Relaxed surfaces of BaIn2Sn2Sb2 (R-3m)

Miller indices refer to the conventional cell with roughly a = 4.6 Å, c = 40.0 Å. A slab's termination, or an adsorbate's site, needn't be the most stable one. Unless it was free, the lattice is the bulk crystal's, which may come from another functional.

A (01-15) slab (4 Ba, 8 In, 8 Sb and 8 Sn atoms), relaxed in r2SCAN+rVV10:
28
Lattice="4.6161 0 0 2.3081 14.9006 0 0 0 28.2557" pbc="T T F"
Sn 2.307 13.149 8.177
Sb 2.308 7.495 8.558
Ba 4.616 4.827 8.678
In 4.616 9.187 8.711
Sb 2.308 2.349 8.896
Sn 4.615 11.939 9.275
In 4.616 0.767 9.548
In 2.308 7.202 11.473
Sn 4.617 11.185 12.039
Sb 4.616 5.587 12.1
Ba 2.308 2.961 12.303
Sb 4.616 0.362 12.502
Sn 2.308 9.72 12.724
In 4.616 13.719 13.261
In 4.616 5.357 14.995
Sn 2.308 9.355 15.531
Sb 2.308 3.813 15.753
Ba 4.616 1.215 15.953
Sn 4.616 7.891 16.217
Sb 4.616 13.489 16.156
In 2.308 11.873 16.783
In 2.308 3.408 18.708
Sn 4.618 7.137 18.98
Sb 4.616 1.826 19.359
In 4.616 9.889 19.545
Ba 4.616 14.249 19.578
Sb 2.308 11.58 19.697
Sn 2.309 5.927 20.079

A (01-12) slab (4 Ba, 8 In, 8 Sb and 8 Sn atoms), relaxed in r2SCAN+rVV10 with the first 11 atoms held:
28
Lattice="4.6161 0 0 0 13.5918 0 0 0 30.9311" pbc="T T F"
Sn 0 11.046 12.395
Sb 2.308 6.91 12.927
Ba 0 4.444 13.793
Sb 2.308 1.978 14.659
Sn 0 11.435 15.191
In 0 0.589 15.74
In 2.308 7.516 15.766
Sn 2.308 10.262 16.315
Sb 0 6.126 16.847
Ba 2.308 3.66 17.713
Sb 0 1.195 18.579
Sn 2.308 12.454 8.152
Sb 0 8.01 8.939
In 2.308 9.727 8.9
In 0 0.166 9.099
Ba 2.308 5.46 9.823
Sb 0 2.697 10.494
Sn 2.308 12.24 11.215
In 2.308 1.455 11.875
In 0 8.287 11.869
Sn 2.308 10.525 19.084
In 2.308 13.296 19.522
In 0 6.61 19.981
Sn 0 9.55 20.401
Sb 2.308 5.113 20.886
Ba 0 2.554 21.726
Sb 2.308 13.443 22.382
Sn 0 11.558 22.797

A (01-18) slab (4 Ba, 8 In, 8 Sb and 8 Sn atoms), relaxed in r2SCAN+rVV10 with the first 12 atoms held:
28
Lattice="4.6161 0 0 0 17.0669 0 0 0 27.3203" pbc="T T F"
In 0 16.288 11.344
Ba 0 3.539 11.386
In 0 7.858 11.427
Sb 2.308 6.127 11.749
Sn 2.308 11.603 12.716
Sn 0 10.045 13.177
Sb 0 15.521 14.144
Ba 2.308 1.042 14.507
In 2.308 5.361 14.549
In 2.308 13.791 14.466
Sb 0 3.63 14.871
Sn 0 9.106 15.838
Sb 0 3.589 7.669
Ba 2.308 6.283 8.302
In 2.308 2.288 8.587
Sb 0 8.801 8.661
In 2.308 10.491 9.121
Sn 0 14.42 9.178
Sn 2.308 13.073 10.239
Sb 2.308 0.996 11.059
Sn 2.308 7.561 16.328
In 0 11.552 17.051
Sb 2.308 13.112 17.393
In 0 2.528 17.687
Ba 0 15.632 17.674
Sb 2.308 0.929 18.015
Sn 0 5.189 18.427
Sn 2.308 6.724 19.054

A (0 1 -1 11) slab (4 Ba, 8 In, 8 Sb and 8 Sn atoms), relaxed in r2SCAN+rVV10 with the first 14 atoms held:
28
Lattice="4.6161 0 0 2.3081 19.8115 0 0 0 25.402" pbc="T T F"
Sb 2.308 0.013 10.589
In 2.308 18.065 10.635
Sn 4.616 13.223 11.252
Ba 4.616 2.511 11.356
Sn 2.308 11.611 11.461
Sb 2.308 5.01 12.123
In 4.616 6.769 12.078
In 4.616 15.107 13.324
Sb 2.308 16.867 13.279
Sn 2.308 10.265 13.941
Ba 4.616 19.365 14.046
Sn 4.616 8.654 14.15
Sb 4.616 2.052 14.813
In 2.308 3.812 14.767
Sb 4.616 2.96 7.85
In 2.308 1.307 8.001
Ba 2.308 5.364 8.546
Sn 4.616 14.14 8.498
Sb 4.616 7.842 9.288
Sn 2.308 15.622 9.262
In 2.308 9.347 9.885
In 2.308 12.529 15.517
Sn 2.308 6.254 16.14
Sb 4.616 14.034 16.114
Sn 4.616 7.736 16.904
Ba 2.308 16.512 16.856
In 4.616 0.758 17.401
Sb 4.616 18.917 17.552

A (01-18) slab (8 Ba, 16 In, 16 Sb and 16 Sn atoms), relaxed in r2SCAN+rVV10 with the first 24 atoms held:
56
Lattice="4.6161 0 0 0 34.1339 0 0 0 28.7477" pbc="T T F"
Sb 0 5.533 12.449
Sb 0 22.6 12.449
In 2.308 3.802 12.771
Ba 2.308 8.121 12.813
In 2.308 20.869 12.771
Ba 2.308 25.188 12.813
In 2.308 12.44 12.854
In 2.308 29.507 12.854
Sb 0 10.709 13.177
Sb 0 27.776 13.177
Sn 0 16.185 14.144
Sn 0 33.252 14.144
Sn 2.308 14.627 14.604
Sn 2.308 31.694 14.604
Sb 2.308 3.036 15.571
Sb 2.308 20.103 15.571
In 0 1.305 15.893
Ba 0 5.624 15.935
In 0 18.372 15.893
Ba 0 22.691 15.935
In 0 9.943 15.976
In 0 27.01 15.976
Sb 2.308 8.212 16.298
Sb 2.308 25.279 16.298
Sn 2.308 20.257 8.47
Sb 2.308 8.063 9.05
In 0 24.29 9.179
Sb 2.308 25.867 9.3
Sn 0 21.569 9.55
Ba 0 10.713 9.676
Ba 0 28.22 9.737
In 0 6.803 9.998
Sb 2.308 13.199 9.962
Sb 2.308 30.675 10.168
In 0 14.837 10.325
Sn 2.308 1.966 10.623
In 0 32.286 10.622
Sn 2.308 18.779 10.888
Sn 0 17.325 11.557
Sn 0 0.685 11.725
Sn 2.308 13.06 17.022
Sn 2.308 30.554 17.191
Sn 0 29.1 17.86
Sn 0 11.779 18.125
In 2.308 15.593 18.126
In 2.308 33.041 18.423
Sb 0 17.204 18.58
In 2.308 6.942 18.75
Sb 0 0.546 18.786
Ba 2.308 19.659 19.011
Ba 2.308 3.032 19.072
Sn 2.308 26.31 19.198
Sb 0 22.012 19.447
In 2.308 23.588 19.569
Sb 0 5.682 19.698
Sn 0 27.622 20.278
